Relaxed point defects in Ga12P11Sb (Cm)

Each is one defect in a periodic cell, named by the atoms that it adds and removes. Nearby atoms may have rearranged, and its site needn't be the most stable one. Unless it was free, the lattice is the bulk crystal's, which may come from another functional.

One P vacancy (Ga36P32Sb3, charge -3), loosely relaxed in r2SCAN+rVV10:
71
Lattice="0 11.6034 0 10.0533 5.8017 -0.0003 0.0004 0 -12.7745" pbc="T T T"
Ga 5.609 9.688 -12.75
Ga 5.619 13.559 -12.761
Ga 2.3 3.866 -12.728
Ga 5.73 5.828 -12.742
Ga 2.32 7.722 -12.745
Ga 2.247 11.596 -12.741
P 2.408 7.693 -10.363
P 5.52 9.756 -10.368
P 2.239 11.554 -10.362
Sb 9.029 11.614 -10.39
P 5.567 13.506 -10.377
P 2.376 3.798 -10.337
Ga 6.035 5.885 -10.337
Sb 8.503 7.41 -10.317
Sb 8.796 15.798 -10.28
Ga 4.627 7.697 -9.594
Ga 1.194 9.545 -9.575
Ga 4.43 11.633 -9.577
Ga 1.086 1.848 -9.549
Ga 4.724 3.929 -9.538
Ga 1.388 5.762 -9.515
Ga 7.665 9.669 -9.461
Ga 7.711 13.607 -9.472
P 7.828 5.808 -7.281
P 1.127 1.93 -7.159
P 4.497 7.761 -7.17
P 1.154 9.649 -7.169
P 4.472 11.626 -7.186
P 4.504 3.868 -7.147
P 1.187 5.798 -7.139
P 7.81 9.688 -7.103
P 7.815 13.553 -7.11
Ga 2.281 3.847 -6.363
Ga 5.656 5.825 -6.381
Ga 8.914 7.686 -6.386
Ga 2.294 7.752 -6.352
Ga 5.57 9.689 -6.362
Ga 2.243 11.594 -6.381
Ga 8.971 11.617 -6.382
Ga 8.936 15.545 -6.399
Ga 5.584 13.545 -6.342
P 2.272 3.844 -3.983
P 5.591 5.805 -4.004
P 2.28 7.728 -3.981
P 8.972 7.747 -4.012
P 5.583 9.692 -3.993
P 2.253 11.598 -3.986
P 8.987 11.601 -3.996
P 5.588 13.529 -3.976
P 8.985 15.451 -4.025
Ga 7.851 5.789 -3.294
Ga 1.139 1.927 -3.165
Ga 4.5 3.87 -3.16
Ga 1.181 5.789 -3.199
Ga 4.507 7.746 -3.169
Ga 1.154 9.651 -3.182
Ga 7.823 9.667 -3.238
Ga 4.475 11.607 -3.152
Ga 7.835 13.538 -3.233
P 7.888 5.788 -0.992
P 7.819 9.678 -0.884
P 7.833 13.548 -0.88
P 1.15 1.944 -0.784
P 4.521 3.898 -0.795
P 1.197 5.795 -0.831
P 4.535 7.744 -0.816
P 1.182 9.646 -0.814
P 4.482 11.624 -0.778
Ga 8.976 11.609 -0.19
Ga 8.917 7.721 -0.111
Ga 8.974 15.479 -0.079

One P vacancy (Ga36P32Sb3, charge +1), loosely relaxed in r2SCAN+rVV10:
71
Lattice="0 11.6034 0 10.0533 5.8017 -0.0003 0.0004 0 -12.7745" pbc="T T T"
Ga 5.65 9.708 -12.769
Ga 2.253 11.611 -12.767
Ga 5.649 13.513 -12.77
Ga 2.243 3.886 -12.739
Ga 2.244 7.74 -12.721
P 2.401 3.885 -10.354
Sb 8.8 7.522 -10.368
P 5.621 9.703 -10.387
P 2.307 11.595 -10.387
Sb 9.062 11.621 -10.442
P 5.584 13.489 -10.39
Sb 8.744 15.684 -10.371
P 2.419 7.748 -10.34
Ga 1.287 1.903 -9.497
Ga 4.652 3.867 -9.527
Ga 1.386 5.815 -9.485
Ga 6.658 5.801 -9.512
Ga 4.684 7.71 -9.521
Ga 1.242 9.685 -9.505
Ga 4.47 11.575 -9.531
Ga 7.72 9.683 -9.433
Ga 7.677 13.525 -9.427
P 7.673 5.807 -7.218
P 1.112 9.674 -7.15
P 4.451 11.595 -7.166
P 1.126 1.921 -7.149
P 4.461 3.849 -7.146
P 1.158 5.8 -7.139
P 4.465 7.738 -7.146
P 7.791 9.692 -7.106
P 7.78 13.515 -7.102
Ga 2.234 3.855 -6.352
Ga 2.236 7.749 -6.36
Ga 8.898 7.716 -6.442
Ga 8.968 11.606 -6.368
Ga 8.889 15.496 -6.441
Ga 5.524 5.794 -6.28
Ga 5.562 9.675 -6.349
Ga 2.231 11.594 -6.345
Ga 5.553 13.521 -6.34
P 8.951 7.729 -4.057
P 8.949 15.465 -4.055
P 2.244 3.856 -3.985
P 2.243 7.742 -3.99
P 5.575 9.674 -3.989
P 2.248 11.597 -3.973
P 8.972 11.597 -4.003
P 5.57 13.518 -3.982
P 5.547 5.796 -3.94
Ga 7.825 5.796 -3.328
Ga 7.821 9.657 -3.276
Ga 7.816 13.537 -3.278
Ga 1.126 1.926 -3.208
Ga 4.461 3.833 -3.189
Ga 1.161 5.8 -3.21
Ga 4.459 7.762 -3.195
Ga 1.123 9.668 -3.206
Ga 4.472 11.594 -3.166
P 7.887 5.815 -0.97
P 7.826 9.682 -0.917
P 7.823 13.546 -0.919
P 1.164 1.949 -0.823
P 4.478 3.829 -0.785
P 1.192 5.814 -0.841
P 4.469 7.799 -0.788
P 1.155 9.672 -0.819
P 4.487 11.611 -0.789
Ga 5.626 5.815 -0.517
Ga 8.956 7.77 -0.168
Ga 8.975 11.615 -0.243
Ga 8.943 15.467 -0.17

One P vacancy (Ga36P32Sb3, charge -1), loosely relaxed in r2SCAN+rVV10:
71
Lattice="0 11.6034 0 10.0533 5.8017 -0.0003 0.0004 0 -12.7745" pbc="T T T"
Ga 5.59 13.613 -12.773
Ga 2.26 3.889 -12.745
Ga 5.421 6.079 -12.505
P 2.415 7.714 -10.415
P 5.602 9.644 -10.433
P 2.298 11.586 -10.39
Sb 9.059 11.552 -10.44
P 5.601 13.474 -10.382
Sb 8.848 15.579 -10.36
P 2.463 3.872 -10.345
Sb 8.768 7.51 -10.347
Ga 4.796 7.405 -10.04
Ga 4.477 11.541 -9.577
Ga 1.269 1.906 -9.503
Ga 4.759 3.891 -9.485
Ga 1.396 5.79 -9.519
Ga 1.289 9.632 -9.521
Ga 7.703 9.638 -9.45
Ga 6.878 5.612 -9.426
Ga 7.722 13.476 -9.444
P 4.529 7.653 -7.379
P 1.178 5.773 -7.159
P 1.155 9.641 -7.157
P 4.484 11.572 -7.2
P 1.145 1.911 -7.14
P 4.487 3.826 -7.119
P 7.766 5.765 -7.138
P 7.817 9.668 -7.113
P 7.806 13.514 -7.099
Ga 2.33 7.709 -6.434
Ga 8.926 7.697 -6.398
Ga 5.56 9.597 -6.438
Ga 2.263 11.577 -6.371
Ga 8.978 11.599 -6.377
Ga 8.938 15.477 -6.378
Ga 2.264 3.838 -6.335
Ga 5.558 5.799 -6.306
Ga 5.575 13.501 -6.326
P 5.563 9.681 -4.056
P 2.254 3.857 -3.964
P 5.521 5.833 -3.964
P 2.245 7.75 -4.047
P 8.936 7.725 -4.013
P 2.238 11.606 -3.994
P 8.968 11.607 -4.009
P 5.557 13.553 -3.965
P 8.926 15.491 -3.998
Ga 7.801 9.669 -3.282
Ga 7.806 13.541 -3.256
Ga 1.116 1.934 -3.191
Ga 1.163 5.812 -3.224
Ga 7.752 5.819 -3.213
Ga 4.443 7.791 -3.203
Ga 1.119 9.669 -3.219
Ga 4.466 11.607 -3.193
Ga 4.471 3.899 -3.107
P 1.167 5.826 -0.856
P 4.403 7.904 -0.873
P 7.796 9.715 -0.926
P 7.792 13.584 -0.9
P 1.117 1.966 -0.809
P 7.664 5.875 -0.849
P 1.085 9.719 -0.841
P 4.454 11.691 -0.814
P 4.492 3.993 -0.712
Ga 8.889 7.76 -0.162
Ga 8.95 11.646 -0.239
Ga 8.866 15.561 -0.176
Ga 2.201 7.794 -0.012
Ga 5.595 9.772 -0.035
Ga 2.224 11.628 -0.004

One P vacancy (Ga36P32Sb3, charge -2, atomic moments summing to 0.6 μB), loosely relaxed in r2SCAN+rVV10:
71
Lattice="0 11.6034 0 10.0533 5.8017 -0.0003 0.0004 0 -12.7745" pbc="T T T"
Ga 5.624 9.679 -12.76
Ga 2.257 11.609 -12.754
Ga 5.619 13.554 -12.766
Ga 2.315 3.886 -12.746
Ga 2.313 7.742 -12.738
P 2.363 3.837 -10.35
Ga 5.991 5.8 -10.366
P 5.537 9.715 -10.372
P 2.249 11.585 -10.372
Sb 9.013 11.612 -10.398
P 5.537 13.479 -10.378
Sb 8.63 7.404 -10.33
P 2.364 7.743 -10.349
Sb 8.689 15.787 -10.323
Ga 4.611 7.682 -9.571
Ga 4.434 11.588 -9.553
Ga 1.16 1.888 -9.521
Ga 4.659 3.878 -9.519
Ga 1.367 5.791 -9.506
Ga 1.161 9.636 -9.549
Ga 7.658 9.644 -9.439
Ga 7.65 13.572 -9.436
P 7.83 5.802 -7.286
P 4.495 7.747 -7.167
P 1.147 9.658 -7.159
P 4.478 11.602 -7.171
P 1.143 1.934 -7.147
P 4.497 3.854 -7.142
P 1.184 5.799 -7.136
P 7.811 9.678 -7.098
P 7.805 13.54 -7.096
Ga 5.656 5.809 -6.383
Ga 2.287 7.749 -6.352
Ga 8.926 7.68 -6.391
Ga 2.25 11.594 -6.371
Ga 8.976 11.61 -6.373
Ga 8.932 15.535 -6.393
Ga 2.281 3.855 -6.346
Ga 5.573 9.668 -6.345
Ga 5.575 13.531 -6.332
P 2.279 3.853 -3.975
P 5.599 5.801 -4.009
P 2.281 7.735 -3.981
P 8.982 7.749 -4.021
P 5.587 9.678 -3.98
P 2.259 11.598 -3.982
P 8.988 11.601 -3.991
P 5.584 13.521 -3.971
P 8.983 15.45 -4.024
Ga 7.857 5.797 -3.316
Ga 1.15 1.932 -3.179
Ga 4.509 3.868 -3.165
Ga 1.184 5.797 -3.197
Ga 4.508 7.733 -3.167
Ga 1.152 9.656 -3.184
Ga 7.83 9.664 -3.242
Ga 7.83 13.538 -3.24
Ga 4.48 11.597 -3.15
P 7.897 5.824 -1.014
P 7.834 9.687 -0.885
P 7.831 13.563 -0.882
P 1.179 1.96 -0.801
P 4.538 3.901 -0.798
P 1.2 5.813 -0.827
P 4.531 7.742 -0.806
P 1.177 9.664 -0.81
P 4.493 11.614 -0.776
Ga 8.979 11.625 -0.203
Ga 8.956 7.74 -0.133
Ga 8.958 15.512 -0.127
Ga 5.752 5.829 0

One Sb vacancy (Ga36P33Sb2, charge -3), loosely relaxed in r2SCAN+rVV10:
71
Lattice="0 11.6034 0 10.0533 5.8017 -0.0003 0.0004 0 -12.7745" pbc="T T T"
Ga 2.232 3.898 -12.759
Ga 5.622 9.676 -12.761
Ga 2.232 7.717 -12.741
Ga 8.901 11.632 -12.322
P 2.257 3.859 -10.38
P 5.541 5.786 -10.389
P 2.214 7.612 -10.361
Sb 8.859 7.963 -10.376
P 5.677 9.705 -10.38
P 2.223 11.542 -10.402
P 5.517 13.512 -10.402
Sb 8.887 15.203 -10.38
Ga 0.666 5.611 -9.693
Ga 4.432 11.563 -9.655
Ga 1.248 1.909 -9.57
Ga 4.443 3.849 -9.601
Ga 4.471 7.753 -9.625
Ga 8.017 10.439 -9.56
Ga 7.704 12.908 -9.612
Ga 7.688 5.772 -9.485
Ga 1.258 9.575 -9.533
P 1.161 1.938 -7.177
P 4.478 3.872 -7.204
P 1.13 5.808 -7.2
P 4.494 7.751 -7.213
P 1.164 9.659 -7.153
P 7.845 9.74 -7.18
P 4.481 11.606 -7.23
P 7.824 13.508 -7.188
P 7.817 5.814 -7.129
Ga 2.24 3.908 -6.383
Ga 5.574 5.811 -6.387
Ga 2.265 7.696 -6.377
Ga 8.952 7.791 -6.419
Ga 5.621 9.689 -6.403
Ga 2.272 11.608 -6.384
Ga 5.606 13.536 -6.4
Ga 8.946 15.447 -6.411
Ga 8.986 11.626 -6.306
P 2.238 3.876 -3.997
P 5.565 5.806 -4.007
P 2.253 7.721 -3.992
P 8.95 7.745 -4.028
P 5.576 9.671 -4.018
P 2.252 11.6 -4.008
P 8.957 11.612 -3.961
P 5.568 13.535 -4.017
P 8.952 15.462 -4.022
Ga 7.817 5.802 -3.261
Ga 1.136 1.934 -3.214
Ga 4.465 3.863 -3.186
Ga 4.472 7.747 -3.169
Ga 1.142 9.658 -3.217
Ga 7.809 9.68 -3.201
Ga 4.477 11.599 -3.183
Ga 7.799 13.533 -3.2
Ga 1.13 5.802 -3.123
P 7.812 5.817 -0.892
P 7.818 9.744 -0.861
P 7.822 13.502 -0.866
P 1.139 1.946 -0.847
P 4.467 3.878 -0.808
P 1.082 5.818 -0.767
P 4.472 7.748 -0.788
P 1.146 9.667 -0.849
P 4.47 11.61 -0.807
Ga 8.916 7.789 -0.187
Ga 8.922 15.451 -0.193
Ga 5.598 5.806 -0.009
Ga 2.227 11.607 -0.016
Ga 5.611 13.555 -0.01

One Sb vacancy (Ga36P33Sb2, charge +1), loosely relaxed in r2SCAN+rVV10:
71
Lattice="0 11.6034 0 10.0533 5.8017 -0.0003 0.0004 0 -12.7745" pbc="T T T"
Ga 5.606 5.805 -12.773
Ga 5.55 9.694 -12.754
Ga 5.542 13.519 -12.739
P 2.305 3.831 -10.389
P 5.544 5.786 -10.389
P 2.281 7.763 -10.39
Sb 8.862 7.981 -10.371
P 5.559 9.718 -10.379
P 2.188 11.599 -10.396
P 5.549 13.462 -10.37
Sb 8.87 15.242 -10.37
Ga 4.531 3.832 -9.555
Ga 4.529 7.731 -9.554
Ga 4.368 11.589 -9.596
Ga 1.215 1.931 -9.498
Ga 1.212 9.665 -9.488
Ga 7.742 10.26 -9.522
Ga 7.741 12.969 -9.522
Ga 1.534 5.792 -9.425
Ga 7.673 5.805 -9.447
P 4.484 3.866 -7.183
P 4.482 7.733 -7.181
P 7.794 9.721 -7.167
P 4.443 11.603 -7.208
P 7.799 13.494 -7.17
P 1.142 1.929 -7.142
P 1.131 5.796 -7.139
P 7.795 5.806 -7.108
P 1.143 9.668 -7.137
Ga 2.266 3.852 -6.361
Ga 2.264 7.744 -6.359
Ga 8.936 7.768 -6.406
Ga 5.563 9.69 -6.388
Ga 5.568 13.516 -6.39
Ga 8.935 15.45 -6.409
Ga 5.568 5.8 -6.344
Ga 2.25 11.603 -6.349
Ga 8.91 11.608 -6.322
P 2.254 3.858 -3.985
P 5.562 5.796 -3.981
P 2.249 7.722 -3.985
P 8.942 7.741 -4.021
P 5.551 9.671 -4.014
P 2.235 11.595 -3.99
P 8.956 11.6 -3.968
P 5.553 13.523 -4.015
P 8.939 15.456 -4.023
Ga 7.809 5.798 -3.26
Ga 7.785 9.664 -3.273
Ga 7.784 13.536 -3.269
Ga 1.127 1.928 -3.22
Ga 4.478 3.854 -3.177
Ga 1.148 5.788 -3.202
Ga 4.475 7.735 -3.177
Ga 1.124 9.656 -3.227
Ga 4.456 11.597 -3.187
P 7.81 5.816 -0.889
P 1.136 9.669 -0.856
P 7.764 9.659 -0.888
P 7.752 13.576 -0.88
P 1.143 1.937 -0.849
P 4.482 3.87 -0.793
P 1.162 5.8 -0.785
P 4.477 7.74 -0.791
P 4.446 11.607 -0.808
Ga 8.915 11.619 -0.509
Ga 8.954 7.745 -0.165
Ga 8.949 15.489 -0.165
Ga 2.256 3.842 0
Ga 2.248 7.766 -0.007
Ga 2.215 11.601 -0.007

One Sb vacancy (Ga36P33Sb2, charge -1), loosely relaxed in r2SCAN+rVV10:
71
Lattice="0 11.6034 0 10.0533 5.8017 -0.0003 0.0004 0 -12.7745" pbc="T T T"
Ga 5.667 9.708 -12.758
Ga 5.665 13.513 -12.74
Ga 9.299 11.59 -12.485
P 2.266 3.866 -10.434
P 5.541 5.791 -10.392
P 2.248 7.735 -10.433
P 5.498 9.71 -10.379
P 2.135 11.6 -10.408
P 5.487 13.491 -10.361
Sb 8.818 8.008 -10.347
Sb 8.835 15.193 -10.347
Ga 0.863 5.787 -10.042
Ga 4.455 3.866 -9.583
Ga 4.455 7.713 -9.589
Ga 4.319 11.598 -9.616
Ga 1.195 1.966 -9.544
Ga 1.195 9.631 -9.526
Ga 7.625 10.292 -9.452
Ga 7.676 5.793 -9.448
Ga 7.635 12.918 -9.448
P 0.998 5.799 -7.406
P 1.114 1.93 -7.168
P 4.446 3.868 -7.2
P 4.442 7.732 -7.204
P 1.119 9.676 -7.157
P 4.439 11.607 -7.205
P 7.78 5.805 -7.097
P 7.748 9.713 -7.119
P 7.768 13.504 -7.119
Ga 2.184 3.921 -6.466
Ga 2.183 7.68 -6.468
Ga 5.537 5.801 -6.372
Ga 8.913 7.773 -6.39
Ga 2.24 11.609 -6.367
Ga 5.55 13.53 -6.351
Ga 8.917 15.445 -6.384
Ga 5.532 9.681 -6.345
Ga 8.925 11.603 -6.321
P 2.258 3.874 -4.056
P 2.261 7.719 -4.06
P 5.578 5.795 -4.002
P 8.936 7.752 -3.994
P 5.593 9.68 -3.964
P 2.247 11.602 -4.003
P 9.001 11.592 -3.969
P 5.595 13.514 -3.966
P 8.938 15.436 -3.991
Ga 1.136 1.945 -3.242
Ga 4.484 3.854 -3.197
Ga 1.185 5.798 -3.207
Ga 7.823 5.792 -3.24
Ga 4.484 7.735 -3.198
Ga 1.14 9.65 -3.249
Ga 7.845 9.707 -3.15
Ga 4.464 11.599 -3.158
Ga 7.843 13.475 -3.146
P 1.17 1.948 -0.869
P 1.326 5.813 -0.863
P 7.847 5.802 -0.871
P 1.176 9.672 -0.878
P 4.563 3.843 -0.814
P 4.569 7.769 -0.816
P 7.924 9.778 -0.758
P 4.492 11.613 -0.783
P 7.927 13.431 -0.749
Ga 8.967 7.76 -0.152
Ga 8.976 15.45 -0.154
Ga 2.339 3.836 -0.026
Ga 5.631 5.803 -0.009
Ga 2.341 7.786 -0.031
Ga 2.242 11.61 -0.022

One Sb vacancy (Ga36P33Sb2, charge -2, atomic moments summing to 0.6 μB), loosely relaxed in r2SCAN+rVV10:
71
Lattice="0 11.6034 0 10.0533 5.8017 -0.0003 0.0004 0 -12.7745" pbc="T T T"
Ga 5.647 9.694 -12.773
Ga 5.64 13.531 -12.761
Ga 9.112 11.609 -12.394
P 2.268 3.886 -10.407
P 5.55 5.789 -10.39
P 2.248 7.69 -10.405
Sb 8.848 7.992 -10.36
P 5.548 9.705 -10.388
P 2.168 11.589 -10.407
P 5.522 13.494 -10.378
Sb 8.87 15.188 -10.359
Ga 0.759 5.754 -9.89
Ga 1.232 1.963 -9.554
Ga 4.457 3.853 -9.596
Ga 4.462 7.723 -9.596
Ga 4.364 11.593 -9.639
Ga 7.693 5.78 -9.469
Ga 1.236 9.611 -9.53
Ga 7.715 10.314 -9.491
Ga 7.702 12.881 -9.522
P 1.068 5.802 -7.299
P 1.137 1.939 -7.171
P 4.463 3.867 -7.203
P 4.467 7.739 -7.201
P 1.144 9.666 -7.155
P 4.455 11.609 -7.222
P 7.801 13.496 -7.157
P 7.801 5.803 -7.115
P 7.789 9.722 -7.139
Ga 2.214 3.919 -6.418
Ga 5.558 5.8 -6.381
Ga 2.22 7.683 -6.416
Ga 8.932 7.773 -6.403
Ga 5.566 9.687 -6.374
Ga 2.253 11.61 -6.376
Ga 5.58 13.532 -6.381
Ga 8.934 15.44 -6.398
Ga 8.962 11.61 -6.311
P 2.252 3.876 -4.022
P 5.571 5.799 -4.006
P 2.256 7.719 -4.022
P 8.944 7.747 -4.011
P 5.583 9.677 -3.992
P 2.248 11.603 -4.006
P 8.981 11.6 -3.964
P 5.586 13.523 -3.997
P 8.948 15.447 -4.008
Ga 7.82 5.794 -3.252
Ga 1.137 1.942 -3.225
Ga 4.479 3.855 -3.192
Ga 1.159 5.798 -3.161
Ga 4.479 7.74 -3.188
Ga 1.142 9.654 -3.231
Ga 7.826 9.693 -3.178
Ga 4.47 11.602 -3.173
Ga 7.823 13.504 -3.171
P 1.152 1.953 -0.856
P 7.83 5.807 -0.882
P 1.16 9.672 -0.862
P 4.517 3.859 -0.811
P 1.201 5.817 -0.813
P 4.525 7.758 -0.807
P 7.872 9.761 -0.814
P 4.478 11.613 -0.796
P 7.874 13.466 -0.808
Ga 8.938 7.774 -0.17
Ga 8.949 15.448 -0.17
Ga 2.288 3.872 -0.004
Ga 5.617 5.804 -0.009
Ga 2.291 7.753 -0.006
Ga 2.23 11.614 -0.02

One Ga vacancy (Ga35P33Sb3, charge -3), relaxed in r2SCAN+rVV10:
71
Lattice="0 11.6034 0 10.0533 5.8017 -0.0003 0.0004 0 -12.7745" pbc="T T T"
Ga 2.256 3.874 -12.768
Ga 5.599 9.661 -12.765
Ga 5.592 13.529 -12.762
Ga 5.606 5.803 -12.703
Ga 2.232 7.751 -12.748
Ga 2.223 11.603 -12.746
P 2.333 3.879 -10.39
P 5.781 5.771 -10.366
P 2.272 7.766 -10.369
P 5.538 9.629 -10.381
P 2.229 11.582 -10.369
Sb 8.913 11.639 -10.38
P 5.511 13.497 -10.381
Sb 8.855 7.475 -10.321
Sb 8.594 15.931 -10.231
Ga 4.548 3.934 -9.653
Ga 4.511 7.612 -9.657
Ga 1.211 1.976 -9.572
Ga 1.035 9.651 -9.599
Ga 4.429 11.555 -9.615
Ga 1.286 5.804 -9.544
Ga 7.704 9.579 -9.492
Ga 7.672 13.674 -9.489
P 7.846 5.792 -7.283
P 1.156 1.94 -7.179
P 4.508 3.878 -7.229
P 1.159 5.799 -7.165
P 4.498 7.702 -7.232
P 1.128 9.66 -7.184
P 4.476 11.588 -7.216
P 7.815 9.643 -7.129
P 7.813 13.545 -7.124
Ga 2.291 3.859 -6.395
Ga 5.687 5.795 -6.408
Ga 8.933 7.655 -6.4
Ga 2.281 7.751 -6.398
Ga 5.571 9.644 -6.402
Ga 2.246 11.59 -6.4
Ga 8.941 11.599 -6.407
Ga 5.575 13.534 -6.397
Ga 8.922 15.536 -6.379
P 2.261 3.863 -4.012
P 5.577 5.792 -4.017
P 2.256 7.733 -4.01
P 8.968 7.733 -4.016
P 5.566 9.654 -4.018
P 2.244 11.588 -4.01
P 8.959 11.598 -4.025
P 5.56 13.521 -4.015
P 8.953 15.461 -4.001
Ga 7.813 9.66 -3.259
Ga 1.148 1.928 -3.2
Ga 4.483 3.864 -3.178
Ga 1.146 5.799 -3.213
Ga 7.814 5.801 -3.233
Ga 4.478 7.715 -3.171
Ga 1.129 9.656 -3.182
Ga 4.466 11.585 -3.178
Ga 7.805 13.533 -3.244
P 7.804 5.834 -0.901
P 7.799 9.68 -0.908
P 7.795 13.571 -0.888
P 1.149 1.943 -0.835
P 4.488 3.871 -0.805
P 1.143 5.808 -0.843
P 4.469 7.726 -0.793
P 1.109 9.674 -0.811
P 4.463 11.595 -0.796
Ga 8.92 11.625 -0.187
Ga 8.946 7.774 -0.091
Ga 8.904 15.503 -0.014

One Ga vacancy (Ga35P33Sb3, charge -2, atomic moments summing to 0.6 μB), relaxed in r2SCAN+rVV10:
71
Lattice="0 11.6034 0 10.0533 5.8017 -0.0003 0.0004 0 -12.7745" pbc="T T T"
Ga 2.243 3.87 -12.77
Ga 2.233 7.748 -12.759
Ga 5.598 9.661 -12.772
Ga 2.245 11.603 -12.756
Ga 5.599 13.546 -12.769
Ga 5.572 5.808 -12.705
P 2.283 3.855 -10.385
P 5.727 5.792 -10.373
P 2.257 7.749 -10.378
P 5.523 9.629 -10.386
P 2.288 11.577 -10.373
Sb 8.899 11.614 -10.38
P 5.519 13.538 -10.384
Sb 8.864 7.425 -10.343
Sb 8.686 15.924 -10.278
Ga 4.509 3.946 -9.644
Ga 4.484 7.629 -9.642
Ga 1.11 9.66 -9.578
Ga 4.476 11.578 -9.591
Ga 1.234 1.914 -9.539
Ga 1.271 5.793 -9.53
Ga 7.657 9.531 -9.457
Ga 7.653 13.682 -9.454
P 7.846 5.803 -7.295
P 1.158 1.934 -7.162
P 4.5 3.888 -7.228
P 1.157 5.8 -7.16
P 4.491 7.708 -7.226
P 1.136 9.663 -7.177
P 4.488 11.596 -7.201
P 7.814 9.642 -7.115
P 7.809 13.566 -7.111
Ga 2.288 3.863 -6.388
Ga 5.685 5.801 -6.414
Ga 2.277 7.749 -6.391
Ga 8.937 7.653 -6.391
Ga 5.569 9.644 -6.389
Ga 2.257 11.589 -6.392
Ga 8.944 11.606 -6.408
Ga 5.568 13.551 -6.386
Ga 8.928 15.559 -6.378
P 2.256 3.86 -4.01
P 5.572 5.796 -4.025
P 2.25 7.731 -4.009
P 8.969 7.731 -4.014
P 5.567 9.657 -4.01
P 2.249 11.589 -4.006
P 8.951 11.599 -4.025
P 5.563 13.529 -4.007
P 8.958 15.466 -4.005
Ga 7.808 5.801 -3.255
Ga 7.814 9.654 -3.256
Ga 1.147 1.925 -3.201
Ga 4.479 3.87 -3.182
Ga 1.14 5.795 -3.219
Ga 4.474 7.717 -3.179
Ga 1.132 9.658 -3.189
Ga 4.47 11.591 -3.179
Ga 7.809 13.541 -3.246
P 7.771 5.822 -0.922
P 7.805 9.673 -0.895
P 7.805 13.573 -0.883
P 1.149 1.934 -0.832
P 4.474 3.874 -0.807
P 1.145 5.808 -0.846
P 4.466 7.735 -0.803
P 1.124 9.679 -0.817
P 4.481 11.604 -0.796
Ga 8.928 11.622 -0.192
Ga 8.936 7.731 -0.138
Ga 8.917 15.521 -0.072

One interstitial P atom (Ga36P34Sb3, charge +1), loosely relaxed in r2SCAN+rVV10:
73
Lattice="0 11.6034 0 10.0533 5.8017 -0.0003 0.0004 0 -12.7745" pbc="T T T"
Ga 2.229 7.771 -12.769
Ga 2.249 11.625 -12.773
P 5.353 5.887 -10.509
Sb 9.024 15.355 -10.534
P 2.289 3.943 -10.414
P 2.246 7.811 -10.376
P 5.51 9.73 -10.397
Sb 8.962 11.514 -10.435
P 2.284 11.677 -10.38
P 5.559 13.591 -10.39
Sb 8.911 7.684 -10.226
Ga 4.448 3.901 -9.591
Ga 7.375 5.412 -9.647
Ga 4.427 7.833 -9.583
Ga 4.471 11.67 -9.585
Ga 1.355 2.037 -9.483
Ga 1.287 5.855 -9.493
Ga 1.283 9.77 -9.461
Ga 7.582 9.668 -9.385
Ga 7.682 13.468 -9.45
P 9.194 6.334 -7.961
P 7.462 5.202 -7.339
P 4.556 3.924 -7.213
P 4.477 7.815 -7.212
P 4.476 11.63 -7.204
P 1.398 2.102 -7.129
P 1.192 5.843 -7.144
P 1.13 9.727 -7.123
P 7.788 9.728 -7.084
P 7.814 13.391 -7.12
Ga 2.261 7.793 -6.369
Ga 9.192 8.025 -6.396
Ga 5.575 13.55 -6.379
Ga 8.953 15.253 -6.363
Ga 2.416 4 -6.321
Ga 5.488 5.901 -6.333
Ga 5.56 9.722 -6.327
Ga 9.008 11.564 -6.35
Ga 2.278 11.664 -6.338
P 8.979 7.718 -4.068
P 2.27 3.891 -3.972
P 5.556 5.835 -3.995
P 2.265 7.749 -4.014
P 5.572 9.697 -3.979
P 2.27 11.625 -3.984
P 8.981 11.574 -3.994
P 5.568 13.551 -4.023
P 8.963 15.435 -4.021
Ga 7.815 5.788 -3.332
Ga 7.825 9.632 -3.259
Ga 7.8 13.5 -3.283
Ga 1.144 1.947 -3.211
Ga 4.486 3.873 -3.186
Ga 1.166 5.825 -3.207
Ga 4.466 7.775 -3.179
Ga 1.168 9.679 -3.243
Ga 4.486 11.632 -3.164
P 7.789 5.774 -0.952
P 7.814 9.622 -0.881
P 1.169 9.696 -0.881
P 7.792 13.495 -0.94
P 1.146 1.952 -0.823
P 4.474 3.868 -0.82
P 1.161 5.83 -0.848
P 4.455 7.78 -0.815
P 4.482 11.628 -0.789
Ga 8.95 15.429 -0.319
Ga 8.941 7.659 -0.173
Ga 8.952 11.578 -0.231
Ga 5.561 5.828 -0.102
Ga 2.244 3.902 -0.016
Ga 5.602 9.692 -0.011
Ga 5.609 13.556 -0.005
